Relaxed point defects in InSiTe3 (P-31m)

Each is one defect in a periodic cell, named by the atoms that it adds and removes. Nearby atoms may have rearranged, and its site needn't be the most stable one. Unless it was free, the lattice is the bulk crystal's, which may come from another functional.

Se in place of one In atom (In9SeSi10Te30, charge +1), relaxed in r2SCAN+rVV10:
50
Lattice="-3.5382 -6.1283 7.2124 -10.6146 6.1283 0 -10.6146 -6.1283 -7.2124" pbc="T T T"
Si -10.569 -6.108 -6.049
Te -11.779 -4.007 -5.291
Te -15.323 -2.085 -5.301
Te -18.78 0.003 -5.315
Te -12.949 -10.13 -1.877
Te -16.432 -8.232 -1.872
Te -20.047 -6.16 -1.906
Te -13.034 -6.153 -1.903
Te -9.451 -4.064 -1.9
Te -16.489 -4.041 -1.91
Te -20.009 -2.094 -1.901
Te -12.931 -2.077 -1.889
Te -5.897 -2.09 -1.916
Te -16.546 0.001 -1.886
Te -9.473 0.004 -1.883
Te -12.947 2.067 -1.906
Si -10.614 -6.158 -1.15
Si -7.067 -0.001 -1.159
Si -17.644 -6.124 -1.148
Si -14.144 -0.003 -1.142
Se -14.131 -8.189 0.006
In -21.159 -4.112 -0.002
In -7.072 -4.092 0.004
In -14.14 -4.049 0.001
In -3.533 -2.064 -0.007
In -17.671 -2.029 0.01
In -10.595 -2.033 0.028
In -3.562 2.033 0.002
In -10.595 2.054 0.003
In -7.075 4.074 0.001
Si -17.655 -6.156 1.157
Si -10.63 -6.124 1.157
Si -14.134 0.002 1.168
Si -7.06 0.007 1.153
Te -11.808 -8.236 1.891
Te -15.225 -6.165 1.868
Te -8.232 -6.15 1.913
Te -18.823 -4.062 1.925
Te -4.731 -4.054 1.91
Te -11.803 -4.041 1.916
Te -15.332 -2.074 1.92
Te -8.231 -2.079 1.919
Te -11.735 0.03 1.92
Te -4.652 -0.014 1.885
Te -8.255 2.085 1.913
Te -11.78 4.082 1.914
Te -5.946 -6.121 5.324
Te -9.431 -4.044 5.294
Te -12.948 -2.033 5.305
Si -14.164 0.029 6.073

Se in place of one In atom (In9SeSi10Te30, charge -1), relaxed in r2SCAN+rVV10:
50
Lattice="-3.5382 -6.1283 7.2124 -10.6146 6.1283 0 -10.6146 -6.1283 -7.2124" pbc="T T T"
Si -10.589 -6.107 -6.061
Te -11.784 -3.965 -5.394
Te -15.327 -2.068 -5.332
Te -18.839 -0.019 -5.249
Te -13.058 -6.216 -1.877
Te -16.523 -4.063 -1.91
Te -9.481 -4.102 -1.903
Te -20.052 -2.084 -1.873
Te -12.951 -2.108 -1.901
Te -5.817 -2.043 -1.884
Te -16.532 -0.006 -1.921
Te -9.496 0.009 -1.924
Te -12.956 2.064 -1.911
Te -12.975 -10.102 -1.813
Te -20.189 -6.001 -1.809
Si -17.744 -6.157 -1.235
Si -14.141 -0.016 -1.163
Si -7.105 0.017 -1.174
Si -10.657 -6.176 -1.084
Se -14.175 -8.306 0.009
In -21.227 -8.135 -0.001
In -14.126 -4.156 -0.01
In -7.041 -4.076 -0.05
In -17.69 -2.068 -0.006
In -10.605 -2.053 -0.015
In -3.538 -1.995 0.03
In -10.631 2.045 -0.005
In -21.252 -3.997 0.147
Si -17.618 -6.178 1.079
Si -14.141 -0.009 1.146
Si -7.077 0.023 1.138
Si -10.564 -6.166 1.237
Te -15.207 -6.265 1.816
Te -8.12 -6.063 1.844
Te -18.773 -4.112 1.928
Te -11.787 -4.07 1.913
Te -4.706 -4.052 1.903
Te -15.31 -2.109 1.879
Te -8.285 -2.063 1.851
Te -11.747 0.012 1.907
Te -4.679 0.078 1.879
Te -8.285 2.095 1.891
Te -11.816 4.098 1.914
Te -11.45 -8.242 2.249
Te -6.232 -2.101 4.978
Te -5.919 -6.139 5.282
Te -9.462 -4.048 5.265
Te -12.956 -2.049 5.314
Si -14.154 0.027 6.062
In -7.065 -4.004 7.095

Se in place of one In atom (In9SeSi10Te30, atomic moments summing to 0.6 μB), relaxed in r2SCAN+rVV10:
50
Lattice="-3.5382 -6.1283 7.2124 -10.6146 6.1283 0 -10.6146 -6.1283 -7.2124" pbc="T T T"
Si -10.576 -6.107 -6.058
Te -11.769 -3.974 -5.364
Te -15.323 -2.071 -5.326
Te -18.81 -0.01 -5.279
Te -16.677 -8.228 -2.097
Te -13.041 -6.2 -1.891
Te -20.14 -6.061 -1.857
Te -16.502 -4.054 -1.926
Te -9.465 -4.085 -1.891
Te -20.028 -2.087 -1.884
Te -12.936 -2.1 -1.893
Te -5.856 -2.067 -1.904
Te -16.533 0.002 -1.909
Te -9.488 -0.003 -1.898
Te -12.945 2.064 -1.908
Te -12.961 -10.117 -1.841
Si -17.708 -6.136 -1.21
Si -14.138 -0.014 -1.155
Si -7.086 0.007 -1.17
Si -10.635 -6.17 -1.106
Se -14.143 -8.282 -0.02
In -21.224 -8.155 -0.005
In -14.129 -4.125 -0.01
In -7.051 -4.083 -0.024
In -17.666 -2.051 -0.009
In -10.599 -2.051 0.018
In -3.524 -2.035 -0.002
In -10.607 2.049 0
In -21.2 -4.039 0.091
Si -17.628 -6.166 1.101
Si -7.06 0.019 1.141
Si -10.573 -6.144 1.21
Si -14.131 -0.003 1.155
Te -15.213 -6.227 1.828
Te -8.144 -6.096 1.874
Te -18.783 -4.085 1.918
Te -11.787 -4.06 1.921
Te -4.707 -4.047 1.901
Te -15.308 -2.096 1.891
Te -8.246 -2.065 1.888
Te -11.735 0.02 1.913
Te -4.651 0.034 1.864
Te -8.264 2.091 1.902
Te -11.791 4.09 1.912
Te -11.592 -8.233 2.106
Te -5.931 -6.123 5.299
Te -9.452 -4.045 5.275
Te -12.951 -2.045 5.303
Si -14.158 0.021 6.065
In -7.077 -4.035 7.144

Se in place of one In atom (In9SeSi10Te30, charge +1), loosely relaxed in HSE06:
50
Lattice="-3.5382 -6.1283 7.2124 -10.6146 6.1283 0 -10.6146 -6.1283 -7.2124" pbc="T T T"
Si -10.568 -6.103 -6.052
Te -11.758 -3.991 -5.323
Te -15.32 -2.101 -5.314
Te -18.784 0.008 -5.336
Te -20.042 -6.159 -1.889
Te -13.041 -6.173 -1.888
Te -9.452 -4.07 -1.877
Te -16.475 -4.037 -1.899
Te -20.016 -2.091 -1.879
Te -12.932 -2.06 -1.865
Te -5.896 -2.081 -1.897
Te -16.55 0.006 -1.867
Te -9.47 0.007 -1.864
Te -12.952 2.072 -1.884
Te -12.969 -10.115 -1.822
Te -16.408 -8.206 -1.802
Si -10.623 -6.159 -1.15
Si -7.067 0.003 -1.155
Si -17.645 -6.107 -1.143
Si -14.151 0.005 -1.136
Se -14.125 -8.184 0.004
In -21.156 -4.111 0
In -7.071 -4.088 0.007
In -14.135 -4.045 -0.004
In -3.537 -2.062 -0.006
In -17.67 -2.031 0.009
In -10.595 -2.033 0.029
In -3.566 2.026 0.004
In -10.594 2.056 0.003
In -7.075 4.073 0.002
Si -10.631 -6.13 1.148
Si -7.057 -0.002 1.148
Si -17.66 -6.171 1.151
Si -14.126 -0.006 1.165
Te -11.84 -8.23 1.842
Te -15.227 -6.194 1.812
Te -8.236 -6.152 1.892
Te -18.816 -4.076 1.899
Te -11.803 -4.052 1.894
Te -4.723 -4.067 1.885
Te -15.33 -2.075 1.905
Te -8.238 -2.078 1.907
Te -11.731 0.022 1.903
Te -4.655 -0.018 1.874
Te -8.248 2.072 1.891
Te -11.78 4.09 1.89
Te -5.942 -6.116 5.346
Te -9.437 -4.04 5.309
Te -12.947 -2.026 5.322
Si -14.165 0.029 6.079

Se in place of one In atom (In9SeSi10Te30, atomic moments summing to 0.6 μB), relaxed in HSE06:
50
Lattice="-3.5382 -6.1283 7.2124 -10.6146 6.1283 0 -10.6146 -6.1283 -7.2124" pbc="T T T"
Si -10.574 -6.102 -6.06
Te -11.756 -3.963 -5.393
Te -15.313 -2.079 -5.341
Te -18.811 -0.008 -5.303
Te -16.699 -8.216 -2.073
Te -13.036 -6.221 -1.864
Te -16.497 -4.052 -1.912
Te -9.464 -4.083 -1.876
Te -20.034 -2.081 -1.868
Te -12.938 -2.084 -1.866
Te -5.867 -2.059 -1.896
Te -16.533 0.001 -1.89
Te -9.477 -0.001 -1.889
Te -12.947 2.073 -1.891
Te -12.968 -10.106 -1.788
Te -20.143 -6.062 -1.839
Si -17.715 -6.123 -1.206
Si -14.14 -0.002 -1.152
Si -7.081 0.016 -1.166
Si -10.632 -6.165 -1.103
Se -14.146 -8.292 -0.018
In -21.22 -8.157 -0.007
In -14.129 -4.13 -0.013
In -7.054 -4.079 -0.023
In -17.67 -2.057 -0.007
In -10.593 -2.051 0.019
In -3.537 -2.033 -0.003
In -10.602 2.047 -0.003
In -21.184 -4.034 0.1
Si -17.635 -6.167 1.096
Si -14.126 -0.013 1.148
Si -7.061 0.005 1.135
Si -10.566 -6.149 1.204
Te -15.222 -6.251 1.784
Te -8.141 -6.098 1.856
Te -18.776 -4.089 1.912
Te -11.785 -4.07 1.897
Te -4.704 -4.063 1.875
Te -15.312 -2.096 1.876
Te -8.247 -2.072 1.89
Te -11.735 0.016 1.894
Te -4.658 0.029 1.854
Te -8.251 2.079 1.876
Te -11.793 4.097 1.887
Te -11.578 -8.236 2.091
Te -5.931 -6.121 5.322
Te -9.456 -4.036 5.277
Te -12.953 -2.033 5.324
Si -14.162 0.028 6.072
In -7.088 -4.035 7.139

Se in place of one In atom (In9SeSi10Te30, charge -1), relaxed in HSE06:
50
Lattice="-3.5382 -6.1283 7.2124 -10.6146 6.1283 0 -10.6146 -6.1283 -7.2124" pbc="T T T"
Si -10.587 -6.104 -6.062
Te -11.778 -3.958 -5.428
Te -15.321 -2.072 -5.356
Te -18.842 -0.028 -5.264
Te -13.048 -6.236 -1.854
Te -16.525 -4.063 -1.893
Te -9.48 -4.105 -1.878
Te -20.054 -2.083 -1.859
Te -12.953 -2.101 -1.878
Te -5.819 -2.04 -1.857
Te -16.528 -0.011 -1.903
Te -9.492 0.006 -1.916
Te -12.961 2.072 -1.886
Te -12.983 -10.093 -1.756
Te -20.206 -5.977 -1.781
Si -17.762 -6.146 -1.232
Si -14.141 -0.012 -1.159
Si -7.107 0.017 -1.169
Si -10.655 -6.178 -1.081
In -7.043 -4.077 -0.051
Se -14.184 -8.326 0.021
In -21.221 -8.132 -0.012
In -14.128 -4.175 -0.015
In -17.694 -2.076 -0.001
In -10.605 -2.057 -0.018
In -3.54 -1.989 0.041
In -10.627 2.045 -0.012
In -21.247 -3.987 0.162
Si -17.615 -6.179 1.072
Si -14.139 -0.015 1.141
Si -7.077 0.018 1.131
Si -10.544 -6.161 1.23
Te -15.213 -6.284 1.789
Te -8.103 -6.056 1.818
Te -8.286 -2.063 1.833
Te -18.764 -4.122 1.916
Te -11.785 -4.077 1.89
Te -4.703 -4.062 1.883
Te -15.308 -2.111 1.862
Te -11.747 0.009 1.88
Te -4.685 0.083 1.863
Te -8.279 2.091 1.86
Te -11.811 4.102 1.901
Te -11.391 -8.239 2.246
Te -6.297 -2.09 4.973
Te -5.92 -6.133 5.308
Te -9.47 -4.052 5.272
Te -12.96 -2.039 5.33
Si -14.158 0.031 6.071
In -7.068 -3.982 7.076
